Relaxed structures from a DFT study of these cases:
- (cyclopentadienyl)tris(dimethylamido)hafnium adsorbed on a full inhibitor layer of 2,2,6,6-tetramethyl-3,5-heptanedione (enol) (bound by Hthd → C11H19O2* + ½ H2; 1.3 per nm²) on bare W(110)
- the reaction HfCp(NMe2)3 → C11H22HfN3* + H* (by C-H scission; HfCp(NMe2)3 = (cyclopentadienyl)tris(dimethylamido)hafnium) at a full inhibitor layer of 2,2,6,6-tetramethyl-3,5-heptanedione (enol) (bound by Hthd → C11H19O2* + ½ H2; 1.3 per nm²) on bare W(110)
- the reaction HfCp(NMe2)3 → Hf(C5H5)(NMe2)2* + NMe2* (HfCp(NMe2)3 = (cyclopentadienyl)tris(dimethylamido)hafnium) at a full inhibitor layer of 2,2,6,6-tetramethyl-3,5-heptanedione (enol) (bound by Hthd → C11H19O2* + ½ H2; 1.3 per nm²) on bare W(110)
- the reaction [C11H19O2]* + HfCp(NMe2)3 → NMe2* + [C11H19O2]Hf(C5H5)(NMe2)2* (HfCp(NMe2)3 = (cyclopentadienyl)tris(dimethylamido)hafnium) at a full inhibitor layer of 2,2,6,6-tetramethyl-3,5-heptanedione (enol) (bound by Hthd → C11H19O2* + ½ H2; 1.3 per nm²) on bare W(110)
- (cyclopentadienyl)tris(dimethylamido)hafnium adsorbed on a full inhibitor layer of 2,2,6,6-tetramethyl-3,5-heptanedione (enol) (bound by Hthd → C11H19O2* + ½ H2; 1.3 per nm²), less one molecule per cell, on bare W(110)
- the reaction HfCp(NMe2)3 → C11H22HfN3* + H* (by C-H scission; HfCp(NMe2)3 = (cyclopentadienyl)tris(dimethylamido)hafnium) at a full inhibitor layer of 2,2,6,6-tetramethyl-3,5-heptanedione (enol) (bound by Hthd → C11H19O2* + ½ H2; 1.3 per nm²), less one molecule per cell, on bare W(110)

They can include metastable forms and reference structures, such as a clean host or a free molecule. Learned potentials proposed many of the starting structures, and made any amorphous part.

A slab (C33H61HfN3O4W84), relaxed in r2SCAN+rVV10 with the first 42 atoms held:
186
Lattice="12.9382 0 0 -5.9863 11.47 0 0 0 30" pbc="T T F"
W 3.862 0.273 6
W 11.586 0.819 6
W 6.373 1.365 6
W 1.159 1.912 6
W 8.883 2.458 6
W 3.669 3.004 6
W -1.545 3.55 6
W 6.179 4.096 6
W 0.965 4.643 6
W 8.69 5.189 6
W 3.476 5.735 6
W -1.738 6.281 6
W 5.986 6.827 6
W 0.772 7.374 6
W 8.497 7.92 6
W 3.283 8.466 6
W -1.931 9.012 6
W 5.793 9.558 6
W 0.579 10.104 6
W -4.635 10.651 6
W 3.09 11.197 6
W 0 0 8.235
W 7.724 0.546 8.235
W 2.51 1.092 8.235
W 10.235 1.639 8.235
W 5.021 2.185 8.235
W -0.193 2.731 8.235
W 7.531 3.277 8.235
W 2.317 3.823 8.235
W 10.042 4.37 8.235
W 4.828 4.916 8.235
W -0.386 5.462 8.235
W 7.338 6.008 8.235
W 2.124 6.554 8.235
W -3.09 7.101 8.235
W 4.635 7.647 8.235
W -0.579 8.193 8.235
W 7.145 8.739 8.235
W 1.931 9.285 8.235
W -3.283 9.832 8.235
W 4.441 10.378 8.235
W -0.772 10.924 8.235
W 3.869 0.268 10.447
W 6.365 1.374 10.437
W 5.984 6.819 10.447
W -1.925 9.004 10.447
W 0.573 10.122 10.449
W 11.577 0.828 10.474
W 1.153 1.905 10.509
W 8.87 2.449 10.483
W 3.659 3.007 10.474
W -1.544 3.551 10.456
W 6.183 4.102 10.468
W 0.962 4.639 10.484
W 8.694 5.194 10.467
W 3.477 5.744 10.486
W -1.743 6.272 10.473
W 0.781 7.377 10.479
W 8.512 7.93 10.491
W 3.287 8.474 10.516
W 5.8 9.546 10.465
W -4.629 10.669 10.512
W 3.085 11.182 10.524
W 10.274 1.657 12.637
W 5.053 2.189 12.609
W 7.536 3.315 12.622
W 10.039 4.347 12.616
W 4.832 4.936 12.618
W -0.4 5.443 12.613
W 7.32 6.025 12.617
W -0.596 8.201 12.596
W 7.108 8.679 12.608
W -0.768 10.927 12.551
W 2.648 1.147 12.745
W -0.17 2.704 12.681
W 2.352 3.864 12.663
W 2.072 6.517 12.684
W -3.108 7.082 12.675
W 4.627 7.659 12.687
W 1.8 9.288 12.742
W -3.22 9.855 12.741
W 4.505 10.406 12.704
W 6.912 11.415 12.7
W 7.682 0.577 12.763
O 0.492 1.26 14.219
O 3.922 9.069 14.217
O 7.553 9.979 14.164
O 10.075 0.355 14.268
C 8.723 0.429 14.736
C -4.06 9.966 14.734
C 2.067 10.58 14.724
C -3.521 11.335 14.733
C 1.823 1.197 14.761
H 1.429 6.637 14.818
H 9.029 7.176 14.793
C 2.595 9.201 14.756
H 3.256 6.551 14.95
H 2.444 3.925 15.05
H 9.168 3.167 15.133
H -2.259 7.852 15.15
H -2.572 11.393 15.25
H 0.683 3.682 15.323
H 1.125 10.617 15.261
H 6.724 2.163 15.481
C 2.323 6.821 15.461
C -3.267 7.692 15.542
H 7.248 4.359 15.551
C 1.678 3.509 15.738
H 7.181 6.112 15.677
H 4.118 2.15 15.849
H 10.53 2.283 15.827
H 0.183 8.543 15.809
C 2.332 8.266 15.939
H 6.98 8.296 15.896
C 8.622 1.255 16.037
C 1.955 2.041 16.025
C 9.473 2.521 15.964
C -3.9 9.025 15.953
C 7.403 5.195 16.25
C 7.168 1.628 16.326
H 4.979 4.259 16.25
H 2.216 6.124 16.293
H 4.932 6.01 16.443
H -3.194 7 16.381
H 6.547 0.747 16.52
H 8.461 5.209 16.517
H 4.429 8.218 16.531
C 3.362 1.937 16.613
C 0.97 8.554 16.573
C 7.667 8.775 16.596
H -1.973 9.837 16.593
H -0.097 1.674 16.662
H 1.761 4.09 16.661
H 9.355 3.085 16.893
H 7.208 9.714 16.915
H 10.151 0.02 16.979
H 3.566 0.957 17.044
C 0.916 1.545 17.047
C 5.171 5.074 16.967
C 3.453 8.393 16.986
C -2.963 9.624 17.008
H 0.943 9.516 17.088
C 9.163 0.427 17.211
H 7.119 2.274 17.207
H 1.06 0.487 17.27
H 0.738 7.777 17.306
H 3.465 2.677 17.408
N 6.547 5.078 17.408
H -3.369 10.54 17.438
H 2.501 11.076 17.449
H 7.78 8.125 17.467
H 3.47 9.374 17.451
H -2.315 5.194 17.732
H 4.475 4.971 17.804
H 3.305 7.648 17.772
H -2.832 8.903 17.819
H 1.007 2.107 17.981
H 9.254 1.057 18.099
H 9.485 6.389 18.397
C -2.829 5.525 18.649
H 5.196 2.563 18.753
H 5.657 7.461 18.78
H 10.768 2.983 18.859
N 9.307 4.462 19.234
Hf 7.304 4.885 19.301
H -2.057 5.876 19.351
H 6.571 8.782 19.52
C 5.67 2.974 19.631
C 10.17 3.394 19.686
C 6.206 7.755 19.678
H 7.489 1.715 19.821
N 7.295 6.838 19.931
H 9.596 2.577 20.12
C 6.889 2.533 20.19
H 4.313 4.646 20.215
H 10.881 3.752 20.447
C 5.212 4.074 20.394
H 5.492 7.798 20.519
H 8.555 8.254 20.863
C 8.096 7.272 21.055
C 7.178 3.351 21.313
H 8.904 6.562 21.253
C 6.142 4.302 21.44
H 8.049 3.276 21.946
H 7.503 7.373 21.981
H 6.078 5.078 22.187

A slab (C33H61HfN3O4W84), relaxed in r2SCAN+rVV10 with the first 42 atoms held:
186
Lattice="12.9382 0 0 -5.9863 11.47 0 0 0 30" pbc="T T F"
W 3.862 0.273 6
W 11.586 0.819 6
W 6.373 1.365 6
W 1.159 1.912 6
W 8.883 2.458 6
W 3.669 3.004 6
W -1.545 3.55 6
W 6.179 4.096 6
W 0.965 4.643 6
W 8.69 5.189 6
W 3.476 5.735 6
W -1.738 6.281 6
W 5.986 6.827 6
W 0.772 7.374 6
W 8.497 7.92 6
W 3.283 8.466 6
W -1.931 9.012 6
W 5.793 9.558 6
W 0.579 10.104 6
W -4.635 10.651 6
W 3.09 11.197 6
W 0 0 8.235
W 7.724 0.546 8.235
W 2.51 1.092 8.235
W 10.235 1.639 8.235
W 5.021 2.185 8.235
W -0.193 2.731 8.235
W 7.531 3.277 8.235
W 2.317 3.823 8.235
W 10.042 4.37 8.235
W 4.828 4.916 8.235
W -0.386 5.462 8.235
W 7.338 6.008 8.235
W 2.124 6.554 8.235
W -3.09 7.101 8.235
W 4.635 7.647 8.235
W -0.579 8.193 8.235
W 7.145 8.739 8.235
W 1.931 9.285 8.235
W -3.283 9.832 8.235
W 4.441 10.378 8.235
W -0.772 10.924 8.235
W 3.869 0.263 10.444
W 6.369 1.373 10.446
W -1.543 3.557 10.449
W 5.985 6.819 10.448
W -1.928 9.004 10.447
W 0.572 10.116 10.445
W 11.578 0.829 10.469
W 1.153 1.904 10.512
W 8.867 2.446 10.488
W 3.662 3.007 10.473
W 6.186 4.102 10.474
W 0.961 4.637 10.483
W 8.691 5.19 10.468
W 3.48 5.741 10.483
W -1.744 6.276 10.475
W 0.78 7.371 10.474
W 8.513 7.932 10.49
W 3.289 8.474 10.514
W 5.801 9.548 10.47
W -4.63 10.67 10.514
W 3.084 11.179 10.518
W -0.771 10.924 12.543
W 10.268 1.689 12.61
W 5.048 2.185 12.607
W 10.052 4.356 12.613
W 4.831 4.933 12.62
W -0.388 5.444 12.62
W 7.327 6.021 12.614
W -0.603 8.193 12.604
W 7.112 8.685 12.607
W 2.648 1.142 12.726
W -0.186 2.705 12.687
W 7.547 3.302 12.657
W 2.352 3.863 12.664
W 2.09 6.515 12.664
W -3.105 7.078 12.667
W 4.63 7.669 12.69
W 1.796 9.241 12.727
W 4.502 10.414 12.715
W 6.896 11.429 12.711
W 7.667 0.534 12.768
W -3.226 9.849 12.762
O 9.87 0.384 14.179
O 7.538 9.991 14.165
O 0.45 1.28 14.251
O 4.001 9.091 14.257
C 8.544 0.371 14.749
C 1.8 1.239 14.742
C 2.65 9.135 14.742
C -4.077 10.004 14.745
C 2.014 10.467 14.727
C -3.543 11.38 14.724
H 2.31 4.018 14.941
H 2.119 6.353 14.92
H 7.329 2.851 15.121
H 8.428 7.209 15.146
H -2.756 7.6 15.061
H 9.1 3.123 15.192
H 1.062 10.409 15.238
H -2.59 11.443 15.232
H 0.576 3.661 15.288
H 3.856 6.704 15.271
H 4.116 2.429 15.632
C 2.835 6.802 15.645
H 0.318 7.95 15.602
C 8.244 2.704 15.726
C 1.596 3.563 15.664
C -3.673 7.67 15.679
C 8.436 1.218 16.029
C 1.989 2.129 15.974
C 2.444 8.234 15.965
C -3.959 9.137 16.011
H 6.312 0.791 16.25
H 10.571 1.508 16.331
H 6.855 8.728 16.265
H -1.857 9.621 16.334
C 3.443 2.143 16.448
H -1.968 5.066 16.412
H 6.858 5.268 16.439
C 0.987 8.222 16.427
H 2.746 6.173 16.536
H 1.68 4.185 16.56
H -3.484 7.081 16.581
H 8.107 3.275 16.65
C 9.727 1.045 16.846
H 3.766 1.181 16.849
H 0.041 1.566 16.773
H 4.382 8.81 16.788
H 0.666 9.181 16.838
C 7.666 9.222 16.804
C 7.227 0.766 16.852
C -2.805 9.638 16.884
H 7.369 10.259 16.973
H 3.981 11.462 16.995
C 1.08 1.619 17.104
C 3.342 8.727 17.113
H 3.546 2.88 17.247
H 0.871 7.475 17.215
H -2.98 10.65 17.25
H 10.119 3.779 17.269
H 1.368 11.23 17.256
H 1.388 0.626 17.433
C -2.122 4.605 17.403
C 6.888 5.749 17.431
H 7.701 6.475 17.419
H 3.012 9.703 17.471
H 5.811 3.384 17.562
H 5.947 6.309 17.55
H -1.377 7.102 17.649
H 7.087 1.45 17.69
H -1.151 4.176 17.712
H -2.704 8.982 17.748
H 9.618 1.517 17.825
H 7.787 8.734 17.774
H 1.135 2.292 17.964
H 3.297 8.029 17.952
N -2.624 5.561 18.367
C 5.945 3.88 18.534
N 7.069 4.784 18.506
C -1.64 6.596 18.59
H 5.007 4.421 18.742
H -0.699 6.188 19.001
H 6.064 3.111 19.297
H -2.011 7.355 19.282
H 8.139 1.972 19.645
Hf 8.739 5.141 19.63
H 10.729 2.669 19.702
H 6.444 7.285 19.662
H 7.296 8.762 20.145
C 8.59 2.681 20.322
C 9.953 3.042 20.354
C 7.117 7.709 20.408
N 8.358 6.964 20.468
H -3.396 8.571 21.162
C 7.913 3.423 21.323
C 10.121 4.011 21.374
C -3.682 7.546 21.443
H 6.595 7.705 21.378
H 6.858 3.378 21.546
H -2.759 6.966 21.531
H -1.885 4.49 21.639
C 8.862 4.236 21.981
H 8.799 7.599 22.444
H 8.659 4.923 22.787

A slab (C33H61HfN3O4W84), relaxed in r2SCAN+rVV10 with the first 42 atoms held:
186
Lattice="12.9382 0 0 -5.9863 11.47 0 0 0 30" pbc="T T F"
W 3.862 0.273 6
W 11.586 0.819 6
W 6.373 1.365 6
W 1.159 1.912 6
W 8.883 2.458 6
W 3.669 3.004 6
W -1.545 3.55 6
W 6.179 4.096 6
W 0.965 4.643 6
W 8.69 5.189 6
W 3.476 5.735 6
W -1.738 6.281 6
W 5.986 6.827 6
W 0.772 7.374 6
W 8.497 7.92 6
W 3.283 8.466 6
W -1.931 9.012 6
W 5.793 9.558 6
W 0.579 10.104 6
W -4.635 10.651 6
W 3.09 11.197 6
W 0 0 8.235
W 7.724 0.546 8.235
W 2.51 1.092 8.235
W 10.235 1.639 8.235
W 5.021 2.185 8.235
W -0.193 2.731 8.235
W 7.531 3.277 8.235
W 2.317 3.823 8.235
W 10.042 4.37 8.235
W 4.828 4.916 8.235
W -0.386 5.462 8.235
W 7.338 6.008 8.235
W 2.124 6.554 8.235
W -3.09 7.101 8.235
W 4.635 7.647 8.235
W -0.579 8.193 8.235
W 7.145 8.739 8.235
W 1.931 9.285 8.235
W -3.283 9.832 8.235
W 4.441 10.378 8.235
W -0.772 10.924 8.235
W 3.866 0.266 10.449
W 6.361 1.371 10.433
W -1.924 9.01 10.446
W 0.574 10.121 10.447
W 11.578 0.826 10.474
W 1.151 1.904 10.512
W 8.867 2.443 10.479
W 3.656 3.007 10.472
W -1.544 3.554 10.455
W 6.181 4.101 10.468
W 0.962 4.641 10.481
W 8.695 5.19 10.462
W 3.48 5.744 10.487
W -1.743 6.276 10.47
W 5.989 6.821 10.453
W 0.783 7.378 10.478
W 8.514 7.934 10.49
W 3.288 8.475 10.516
W 5.805 9.546 10.468
W -4.627 10.67 10.518
W 3.085 11.179 10.521
W 10.272 1.646 12.624
W 5.05 2.19 12.607
W 7.518 3.297 12.619
W 10.052 4.362 12.621
W 4.829 4.924 12.627
W -0.407 5.451 12.611
W 7.335 6.037 12.642
W -3.085 7.105 12.648
W -0.597 8.208 12.602
W 7.12 8.692 12.622
W -0.771 10.93 12.552
W 2.643 1.148 12.75
W -0.177 2.712 12.682
W 2.346 3.858 12.658
W 2.077 6.517 12.68
W 4.644 7.651 12.687
W 1.798 9.288 12.736
W 4.501 10.395 12.708
W 6.907 11.429 12.709
W 7.68 0.58 12.762
W -3.218 9.857 12.773
H 8.356 4.617 13.682
O 3.907 9.067 14.235
O 7.531 9.989 14.19
O 10.072 0.346 14.263
O 0.426 1.273 14.262
C 8.723 0.433 14.733
C 2.571 9.207 14.748
C 2.052 10.592 14.716
C -3.551 11.373 14.732
C 1.775 1.231 14.758
H 1.3 6.674 14.822
C -4.078 9.994 14.758
H 3.122 6.552 14.896
H 9.037 7.199 14.996
H 2.409 3.974 15.073
H 9.218 3.178 15.184
H 1.106 10.639 15.244
H -2.599 11.444 15.242
H 0.654 3.72 15.325
H 7.11 4.804 15.341
C 2.209 6.834 15.443
H -2.286 7.885 15.359
H 6.825 2.308 15.556
H 10.592 2.215 15.723
C -3.304 7.761 15.735
H 4.08 2.22 15.825
C 1.644 3.546 15.751
H 0.132 8.634 15.793
H 5.015 5.836 15.871
C 2.268 8.276 15.924
C 8.663 1.252 16.042
C 1.924 2.078 16.026
C 9.56 2.484 15.955
H 6.964 8.317 15.959
C -3.946 9.118 16.032
C 7.43 5.158 16.32
H 2.118 6.133 16.275
C 7.233 1.689 16.362
H 6.56 0.834 16.489
H 8.489 5.266 16.517
H 4.345 8.097 16.517
C 3.34 1.985 16.599
H 4.949 4.227 16.603
H -3.263 7.15 16.645
C 0.915 8.605 16.56
C 7.603 8.887 16.638
H -0.123 1.751 16.687
H 1.712 4.117 16.683
H -2.043 9.963 16.691
C 5.164 5.278 16.806
H 9.553 2.997 16.917
H 7.097 9.831 16.863
H 4.176 11.432 16.947
H 3.571 1.002 17.01
C 3.388 8.362 16.97
C 0.891 1.59 17.058
H 0.921 9.56 17.09
C -3.048 9.78 17.083
C 9.193 0.398 17.202
N 6.554 5.436 17.246
H 1.004 0.525 17.262
H 7.224 2.265 17.295
H 0.652 7.823 17.278
H 3.443 2.71 17.411
H 3.478 9.357 17.396
H -3.46 10.722 17.444
H 2.508 11.067 17.444
H 4.473 5.651 17.56
H 7.715 8.316 17.564
H 3.178 7.662 17.784
H -2.947 9.106 17.938
H 1.007 2.136 18
H -2.569 5.177 17.955
H 9.32 1.014 18.098
H 9.086 4.081 18.493
H 5.392 8.196 18.519
C 9.794 4.847 18.832
H 5.586 2.183 19.196
H 4.879 3.794 19.207
H -2.239 7.291 19.23
Hf 7.106 5.641 19.348
C 5.689 7.725 19.443
H 10.488 4.354 19.526
N 9.093 5.952 19.474
C 5.543 3.124 19.762
H 4.059 6.242 19.807
N 6.862 3.707 19.919
H 7.588 8.762 19.923
C -2.901 6.903 20.016
C 4.993 6.688 20.117
H 7.886 1.877 20.157
C 6.847 8.024 20.189
H -3.411 7.746 20.477
C 7.734 2.835 20.675
H 5.069 2.911 20.733
H 8.71 3.297 20.827
H -2.26 6.43 20.773
C 5.728 6.346 21.279
C 6.879 7.169 21.318
H 7.312 2.605 21.666
H 5.464 5.585 21.997
H 7.652 7.138 22.072

A slab (C33H61HfN3O4W84), relaxed in r2SCAN+rVV10 with the first 42 atoms held:
186
Lattice="12.9382 0 0 -5.9863 11.47 0 0 0 30" pbc="T T F"
W 3.862 0.273 6
W 11.586 0.819 6
W 6.373 1.365 6
W 1.159 1.912 6
W 8.883 2.458 6
W 3.669 3.004 6
W -1.545 3.55 6
W 6.179 4.096 6
W 0.965 4.643 6
W 8.69 5.189 6
W 3.476 5.735 6
W -1.738 6.281 6
W 5.986 6.827 6
W 0.772 7.374 6
W 8.497 7.92 6
W 3.283 8.466 6
W -1.931 9.012 6
W 5.793 9.558 6
W 0.579 10.104 6
W -4.635 10.651 6
W 3.09 11.197 6
W 0 0 8.235
W 7.724 0.546 8.235
W 2.51 1.092 8.235
W 10.235 1.639 8.235
W 5.021 2.185 8.235
W -0.193 2.731 8.235
W 7.531 3.277 8.235
W 2.317 3.823 8.235
W 10.042 4.37 8.235
W 4.828 4.916 8.235
W -0.386 5.462 8.235
W 7.338 6.008 8.235
W 2.124 6.554 8.235
W -3.09 7.101 8.235
W 4.635 7.647 8.235
W -0.579 8.193 8.235
W 7.145 8.739 8.235
W 1.931 9.285 8.235
W -3.283 9.832 8.235
W 4.441 10.378 8.235
W -0.772 10.924 8.235
W 6.359 1.369 10.435
W -1.92 9.009 10.441
W 0.571 10.117 10.449
W 3.866 0.261 10.451
W 11.574 0.831 10.472
W 1.153 1.902 10.51
W 8.867 2.449 10.482
W 3.66 3.005 10.476
W -1.548 3.555 10.452
W 6.18 4.101 10.468
W 0.962 4.637 10.483
W 8.693 5.192 10.459
W 3.478 5.739 10.483
W -1.743 6.275 10.473
W 5.991 6.824 10.45
W 0.782 7.375 10.476
W 8.516 7.931 10.483
W 3.288 8.476 10.516
W 5.805 9.549 10.464
W -4.624 10.668 10.521
W 3.081 11.182 10.52
W 10.268 1.661 12.63
W 5.05 2.185 12.612
W 7.53 3.307 12.61
W 10.028 4.358 12.617
W 4.843 4.922 12.636
W -0.411 5.438 12.616
W 7.348 6.04 12.634
W -3.094 7.074 12.634
W -0.607 8.204 12.611
W 7.127 8.728 12.624
W -0.772 10.925 12.559
W 2.644 1.122 12.747
W -0.184 2.718 12.679
W 2.361 3.858 12.669
W 2.075 6.525 12.666
W 4.644 7.68 12.679
W 1.8 9.271 12.73
W 4.495 10.397 12.696
W 6.903 11.436 12.691
W 7.677 0.563 12.764
W -3.221 9.82 12.785
H 5.622 6.204 13.801
O 0.437 1.297 14.229
O 10.094 0.362 14.265
O 4.034 9.088 14.279
O 7.365 10.008 14.255
C 8.735 0.411 14.716
C 2.68 9.182 14.734
C -4.219 9.984 14.743
C 2.107 10.545 14.702
C -3.615 11.339 14.712
C 1.768 1.218 14.754
H 1.421 6.67 14.818
H 3.08 3.682 14.99
H 1.289 3.948 15.002
H 3.23 6.468 14.99
H 9.092 3.174 15.198
H 1.165 10.561 15.236
H -2.668 11.355 15.237
H 8.767 7.198 15.304
H 7.146 4.827 15.371
H 6.722 2.115 15.473
C 2.31 6.809 15.476
C 2.148 3.569 15.575
H 7.165 7.855 15.657
H 10.494 2.278 15.776
H -2.105 8.547 15.767
H 5.04 4.895 15.857
C 2.402 8.257 15.928
H 0.263 8.602 15.876
C 8.617 1.209 16.029
C 1.94 2.121 15.986
C 9.443 2.491 15.98
C 8.206 7.838 15.994
C -4.132 9.234 16.084
H 4.072 1.752 16.219
C 7.156 1.554 16.308
H -0.156 2.589 16.321
H 2.126 6.151 16.327
C 7.42 4.922 16.425
H 6.54 0.662 16.461
H 2.243 4.208 16.456
H 4.488 7.982 16.453
C -2.677 9.082 16.53
C 1.075 8.596 16.61
H 8.471 4.996 16.675
H -2.186 10.04 16.716
C 3.156 1.709 16.819
C 0.659 2.085 16.844
H 6.981 10.185 16.781
C 5.129 4.827 16.946
C 3.57 8.334 16.929
H 10.19 0.045 16.972
H 9.376 2.992 16.951
H 8.238 7.381 16.989
H 0.328 1.074 17.07
H 1.091 9.562 17.119
C -4.935 10.013 17.134
C 9.172 0.378 17.193
H 3.067 0.708 17.24
H 7.091 2.163 17.21
H 4.739 3.864 17.276
H 3.747 9.344 17.29
H -4.477 10.976 17.341
N 6.527 4.95 17.362
H 4.532 5.618 17.405
H 0.846 7.829 17.355
H 2.564 10.976 17.386
H -2.635 8.506 17.461
H 3.258 2.407 17.655
H 0.837 2.614 17.786
H 3.351 7.694 17.791
H 9.201 0.979 18.108
H 7.954 9.462 18.075
H 6.001 7.849 18.284
H 10.532 4.51 18.42
H 9.547 5.965 18.502
H 5.285 1.975 19.047
C 9.918 5.122 19.094
H 6.98 2.444 19.191
C 6.23 7.467 19.267
H 8.423 7.835 19.443
Hf 6.947 5.084 19.502
C 6.027 2.405 19.733
N 8.828 4.342 19.661
H 9.927 2.546 19.789
H -2.362 5.527 19.876
C 7.509 7.463 19.882
H 4.258 6.749 20.003
N 5.631 3.729 20.198
C 5.313 6.897 20.18
H 3.589 3.237 20.302
C 9.342 3.224 20.425
H 6.163 1.709 20.572
H 8.531 2.652 20.877
C 4.386 3.663 20.927
H 10.004 3.567 21.233
C 7.383 6.888 21.167
H 4.067 4.651 21.251
C 6.026 6.529 21.347
H 4.478 3.02 21.814
H 8.183 6.736 21.875
H 5.613 6.056 22.224

A slab (C33H61HfN3O4W84, net moment 0.5 μB), relaxed in r2SCAN+rVV10 with the first 42 atoms held:
186
Lattice="12.9382 0 0 -5.9863 11.47 0 0 0 30" pbc="T T F"
W 3.862 0.273 6
W 11.586 0.819 6
W 6.373 1.365 6
W 1.159 1.912 6
W 8.883 2.458 6
W 3.669 3.004 6
W -1.545 3.55 6
W 6.179 4.096 6
W 0.965 4.643 6
W 8.69 5.189 6
W 3.476 5.735 6
W -1.738 6.281 6
W 5.986 6.827 6
W 0.772 7.374 6
W 8.497 7.92 6
W 3.283 8.466 6
W -1.931 9.012 6
W 5.793 9.558 6
W 0.579 10.104 6
W -4.635 10.651 6
W 3.09 11.197 6
W 0 0 8.235
W 7.724 0.546 8.235
W 2.51 1.092 8.235
W 10.235 1.639 8.235
W 5.021 2.185 8.235
W -0.193 2.731 8.235
W 7.531 3.277 8.235
W 2.317 3.823 8.235
W 10.042 4.37 8.235
W 4.828 4.916 8.235
W -0.386 5.462 8.235
W 7.338 6.008 8.235
W 2.124 6.554 8.235
W -3.09 7.101 8.235
W 4.635 7.647 8.235
W -0.579 8.193 8.235
W 7.145 8.739 8.235
W 1.931 9.285 8.235
W -3.283 9.832 8.235
W 4.441 10.378 8.235
W -0.772 10.924 8.235
W 3.866 0.266 10.449
W 6.361 1.371 10.433
W -1.924 9.009 10.445
W 0.574 10.121 10.447
W 11.578 0.826 10.474
W 1.151 1.904 10.512
W 8.868 2.443 10.48
W 3.656 3.007 10.472
W -1.544 3.555 10.455
W 6.181 4.101 10.468
W 0.962 4.641 10.482
W 8.694 5.19 10.464
W 3.48 5.744 10.486
W -1.742 6.275 10.47
W 5.989 6.821 10.452
W 0.783 7.378 10.478
W 8.514 7.933 10.489
W 3.289 8.474 10.516
W 5.804 9.547 10.468
W -4.627 10.671 10.517
W 3.085 11.179 10.521
W 10.273 1.647 12.626
W 5.05 2.189 12.607
W 7.518 3.298 12.621
W 10.052 4.362 12.623
W 4.829 4.923 12.624
W -0.406 5.45 12.611
W 7.335 6.037 12.639
W -3.084 7.104 12.649
W -0.596 8.208 12.601
W 7.119 8.691 12.619
W -0.771 10.929 12.552
W -0.176 2.712 12.683
W 2.348 3.858 12.658
W 2.077 6.517 12.681
W 4.642 7.652 12.686
W 1.798 9.287 12.737
W 4.501 10.397 12.708
W 6.908 11.428 12.708
W 7.681 0.579 12.763
W 2.644 1.145 12.751
W -3.218 9.854 12.769
H 8.354 4.617 13.685
O 3.907 9.067 14.231
O 7.527 9.988 14.189
O 10.07 0.346 14.262
O 0.443 1.271 14.255
C 8.721 0.432 14.735
C 2.572 9.206 14.748
C 2.052 10.591 14.717
C -3.546 11.36 14.732
C 1.789 1.222 14.76
H 1.307 6.67 14.823
C -4.082 9.984 14.755
H 3.131 6.552 14.896
H 9.065 7.181 14.978
H 2.448 3.956 15.065
H 9.213 3.176 15.182
H 1.107 10.637 15.246
H -2.594 11.424 15.243
H 0.688 3.724 15.323
H -2.268 7.898 15.342
H 7.142 4.837 15.393
C 2.217 6.832 15.442
H 6.819 2.304 15.558
H 10.588 2.218 15.732
C 1.678 3.54 15.746
C -3.284 7.752 15.717
H 4.1 2.189 15.831
H 0.135 8.626 15.798
H 5.027 5.876 15.941
C 2.273 8.274 15.924
H 6.971 8.27 15.922
C 8.66 1.252 16.043
C 1.941 2.07 16.026
C 9.554 2.485 15.956
C -3.95 9.097 16.022
H 2.128 6.131 16.274
C 7.228 1.684 16.362
C 7.45 5.166 16.383
H 6.558 0.827 16.488
H 4.353 8.099 16.517
C 3.355 1.961 16.603
H 4.967 4.231 16.586
H 8.505 5.268 16.599
H -3.231 7.136 16.622
C 0.921 8.601 16.562
C 7.597 8.839 16.614
H -0.111 1.772 16.685
H 1.756 4.113 16.676
H -2.064 9.955 16.715
C 5.173 5.273 16.846
H 7.079 9.774 16.848
H 9.538 3.004 16.914
H 3.573 0.976 17.015
C 3.394 8.361 16.97
H 4.177 11.439 16.952
C 0.9 1.595 17.056
H 0.926 9.557 17.09
C -3.073 9.761 17.09
C 9.191 0.399 17.204
H 0.996 0.527 17.257
H 7.216 2.26 17.294
N 6.553 5.418 17.314
H 0.663 7.821 17.284
H 3.464 2.686 17.414
H 3.482 9.356 17.397
H -3.499 10.697 17.449
H 2.51 11.064 17.442
H 7.707 8.255 17.531
H 4.466 5.599 17.608
H 3.186 7.66 17.783
H -2.98 9.084 17.943
H 1.025 2.136 17.998
H -2.553 5.099 18.013
H 9.31 1.015 18.101
H 5.369 8.139 18.546
H 9.107 4.01 18.577
C 9.808 4.79 18.896
H 5.642 2.11 19.234
H 4.912 3.71 19.178
H -2.241 7.25 19.221
Hf 7.106 5.604 19.393
N 9.099 5.909 19.505
C 5.679 7.686 19.474
H 10.505 4.324 19.607
C 5.562 3.063 19.777
H 4.065 6.199 19.884
H 7.579 8.742 19.908
N 6.863 3.67 19.976
C -2.9 6.879 20.018
C 5 6.657 20.174
C 6.846 8.004 20.198
H 7.905 1.864 20.301
H -3.414 7.733 20.456
H 5.049 2.864 20.731
C 7.717 2.833 20.788
H -2.254 6.433 20.788
H 8.679 3.314 20.965
C 5.753 6.34 21.332
C 6.899 7.169 21.341
H 7.262 2.619 21.768
H 5.503 5.59 22.067
H 7.683 7.156 22.084
